Relaxed structures: Im-3m Mo(110) on Fm-3m CaF2(111)

11 cells of Mo(110) on 6 of CaF2(111), with [1-1-2] along [10-1]; the film is strained by +2.9% and −3.5% in the plane and +0.3% along its normal. The learned potential PET-MAD placed the film on the substrate, for up to three pairs of terminations. DFT then relaxed up to 6 Å on each side of the interface, with the rest of the substrate held and the rest of the film rigid, and the same atoms of each slab alone.

The interface (Ca36F72Mo66), relaxed in r2SCAN+rVV10:
174
Lattice="-7.6747 0 0 1.9187 -9.9698 0 0 0 44.8" pbc="T T F"
F -5.752 -9.968 7.136
F -1.914 -9.968 7.136
F -3.833 -6.644 7.136
F 0.004 -6.644 7.136
F -5.752 -3.321 7.136
F -1.914 -3.321 7.136
Ca -3.835 -8.864 7.945
Ca 0.002 -8.864 7.945
Ca -5.754 -5.54 7.945
Ca -1.917 -5.54 7.945
Ca -3.835 -2.217 7.945
Ca 0.002 -2.217 7.945
F -5.752 -7.754 8.735
F -1.914 -7.754 8.735
F -3.833 -4.431 8.735
F 0.004 -4.431 8.735
F -5.752 -1.108 8.735
F -1.914 -1.108 8.735
F -3.837 -8.863 10.277
F 0 -8.863 10.277
F -5.756 -5.539 10.277
F -1.918 -5.539 10.277
F -3.837 -2.216 10.277
F 0 -2.216 10.277
Ca -5.76 -7.755 11.061
Ca -1.922 -7.755 11.061
Ca -3.841 -4.432 11.061
Ca -0.004 -4.432 11.061
Ca -5.76 -1.108 11.061
Ca -1.922 -1.108 11.061
F -3.837 -6.648 11.85
F 0 -6.648 11.85
F -5.756 -3.325 11.85
F -1.919 -3.325 11.85
F -3.837 -0.002 11.85
F 0 -0.002 11.85
F -5.756 -7.754 13.421
F -1.919 -7.754 13.421
F -3.837 -4.431 13.421
F 0 -4.431 13.421
F -5.756 -1.108 13.421
F -1.919 -1.108 13.421
Ca -3.837 -6.646 14.204
Ca 0 -6.646 14.204
Ca -5.756 -3.323 14.204
Ca -1.919 -3.323 14.204
Ca -3.837 0 14.204
Ca 0 0 14.204
F -3.837 -8.862 14.988
F 0 -8.862 14.988
F -5.756 -5.539 14.988
F -1.919 -5.539 14.988
F -3.837 -2.216 14.988
F 0 -2.216 14.988
F -3.837 -6.646 16.554
F 0 -6.646 16.554
F -5.756 -3.323 16.554
F -1.919 -3.323 16.554
F -3.837 0 16.554
F 0 0 16.554
Ca -3.837 -8.862 17.337
Ca 0 -8.862 17.337
Ca -5.756 -5.539 17.337
Ca -1.919 -5.539 17.337
Ca -3.837 -2.216 17.337
Ca 0 -2.216 17.337
F -5.756 -7.754 18.121
F -1.919 -7.754 18.121
F -3.837 -4.431 18.121
F 0 -4.431 18.121
F -5.756 -1.108 18.121
F -1.919 -1.108 18.121
F -3.839 -8.863 19.678
F 0.002 -8.868 19.685
F -5.755 -5.533 19.684
F -1.917 -5.537 19.675
F -3.836 -2.21 19.683
F 0.001 -2.215 19.685
Ca -5.748 -7.753 20.457
Ca -1.924 -7.752 20.463
Ca -3.842 -4.43 20.465
Ca 0.009 -4.429 20.46
Ca -5.75 -1.109 20.474
Ca -1.925 -1.105 20.458
F -0.009 -6.653 21.231
F -3.822 -6.632 21.236
F -1.922 -3.341 21.234
F -7.661 -0.015 21.248
F -1.937 -9.956 21.258
F -5.744 -3.3 21.263
F -5.715 -7.741 22.75
F -1.948 -7.747 22.815
F -3.882 -4.449 22.816
F 0.057 -4.421 22.777
F -1.968 -1.112 22.758
F -5.721 -1.107 22.87
Ca -1.903 -3.32 23.542
Ca -5.753 -9.957 23.562
Ca -1.905 -9.961 23.609
Ca -0.006 -6.677 23.551
Ca -3.835 -6.618 23.598
Ca -5.769 -3.333 23.637
F 0.055 -8.878 24.238
F -0.1 -2.15 24.33
F -3.875 -8.768 24.429
F -5.838 -5.68 24.45
F -1.811 -5.445 24.358
F -3.768 -2.317 24.418
Mo -3.88 -8.278 26.746
Mo -3.609 -2.802 26.737
Mo -6.318 -6.403 26.802
Mo -1.15 -4.674 26.808
Mo -0.901 -1.92 26.817
Mo 1.105 -9.139 26.876
Mo -1.298 -7.363 26.934
Mo -3.734 -5.527 26.933
Mo -6 -1.018 26.926
Mo -6.191 -3.735 26.969
Mo -3.376 -0.1 26.976
Mo -2.697 -9.165 29.019
Mo -0.055 -8.235 29
Mo -5.131 -7.354 28.987
Mo -2.52 -6.458 28.996
Mo 0.096 -5.542 29.009
Mo -4.952 -4.625 29.009
Mo -2.342 -3.716 28.98
Mo 0.251 -2.836 28.993
Mo -4.782 -1.915 29.009
Mo -2.168 -1.026 28.999
Mo -7.222 -0.089 28.985
Mo 1.145 -9.166 31.229
Mo -3.91 -8.257 31.233
Mo -1.293 -7.35 31.231
Mo -6.349 -6.446 31.229
Mo -3.735 -5.538 31.23
Mo -1.126 -4.633 31.228
Mo -6.183 -3.728 31.231
Mo -3.565 -2.822 31.235
Mo -0.943 -1.911 31.225
Mo -6.013 -1.01 31.233
Mo -3.381 -0.099 31.235
Mo -2.69 -9.164 33.452
Mo -0.074 -8.258 33.452
Mo -5.132 -7.352 33.452
Mo -2.515 -6.445 33.452
Mo 0.101 -5.539 33.452
Mo -4.957 -4.633 33.452
Mo -2.341 -3.726 33.452
Mo 0.275 -2.82 33.452
Mo -4.783 -1.914 33.452
Mo -2.167 -1.007 33.452
Mo -7.225 -0.101 33.452
Mo 1.151 -9.163 35.69
Mo -3.907 -8.257 35.69
Mo -1.29 -7.351 35.69
Mo -6.349 -6.444 35.69
Mo -3.733 -5.538 35.69
Mo -1.116 -4.631 35.69
Mo -6.174 -3.725 35.69
Mo -3.558 -2.819 35.69
Mo -0.942 -1.912 35.69
Mo -6 -1.006 35.69
Mo -3.384 -0.1 35.69
Mo -2.685 -9.161 37.803
Mo -0.069 -8.254 37.803
Mo -5.127 -7.348 37.803
Mo -2.511 -6.441 37.803
Mo 0.106 -5.535 37.803
Mo -4.953 -4.629 37.803
Mo -2.336 -3.722 37.803
Mo 0.28 -2.816 37.803
Mo -4.778 -1.91 37.803
Mo -2.162 -1.003 37.803
Mo -7.22 -0.097 37.803

The strained slab of Im-3m Mo(110) alone (Mo66), relaxed in r2SCAN+rVV10:
66
Lattice="-7.6747 0 0 1.9187 -9.9698 0 0 0 24" pbc="T T F"
Mo 1.158 -9.157 6.538
Mo -3.9 -8.251 6.538
Mo -1.284 -7.344 6.538
Mo -6.342 -6.438 6.538
Mo -3.726 -5.531 6.538
Mo -1.11 -4.625 6.538
Mo -6.168 -3.719 6.538
Mo -3.552 -2.812 6.538
Mo -0.935 -1.906 6.538
Mo -5.994 -1 6.538
Mo -3.377 -0.093 6.538
Mo -2.68 -9.157 8.653
Mo -0.063 -8.251 8.653
Mo -5.122 -7.344 8.653
Mo -2.505 -6.438 8.653
Mo 0.111 -5.532 8.653
Mo -4.947 -4.625 8.653
Mo -2.331 -3.719 8.653
Mo 0.285 -2.813 8.653
Mo -4.773 -1.906 8.653
Mo -2.156 -1 8.653
Mo -7.215 -0.094 8.653
Mo 1.157 -9.157 10.887
Mo -3.901 -8.251 10.887
Mo -1.285 -7.345 10.887
Mo -6.343 -6.438 10.887
Mo -3.727 -5.532 10.887
Mo -1.111 -4.626 10.887
Mo -6.169 -3.719 10.887
Mo -3.553 -2.813 10.887
Mo -0.936 -1.907 10.887
Mo -5.994 -1 10.887
Mo -3.378 -0.094 10.887
Mo -2.68 -9.158 13.104
Mo -0.064 -8.251 13.104
Mo -5.122 -7.345 13.104
Mo -2.506 -6.439 13.104
Mo 0.111 -5.532 13.104
Mo -4.948 -4.626 13.104
Mo -2.331 -3.72 13.104
Mo 0.285 -2.813 13.104
Mo -4.773 -1.907 13.104
Mo -2.157 -1 13.104
Mo -7.215 -0.094 13.104
Mo 1.161 -9.156 15.342
Mo -3.897 -8.25 15.342
Mo -1.281 -7.344 15.342
Mo -6.339 -6.437 15.342
Mo -3.723 -5.531 15.342
Mo -1.106 -4.625 15.342
Mo -6.165 -3.718 15.342
Mo -3.548 -2.812 15.342
Mo -0.932 -1.906 15.342
Mo -5.99 -0.999 15.342
Mo -3.374 -0.093 15.342
Mo -2.675 -9.154 17.454
Mo -0.059 -8.247 17.454
Mo -5.117 -7.341 17.454
Mo -2.501 -6.435 17.454
Mo 0.115 -5.528 17.454
Mo -4.943 -4.622 17.454
Mo -2.327 -3.716 17.454
Mo 0.29 -2.809 17.454
Mo -4.769 -1.903 17.454
Mo -2.152 -0.997 17.454
Mo -7.21 -0.09 17.454
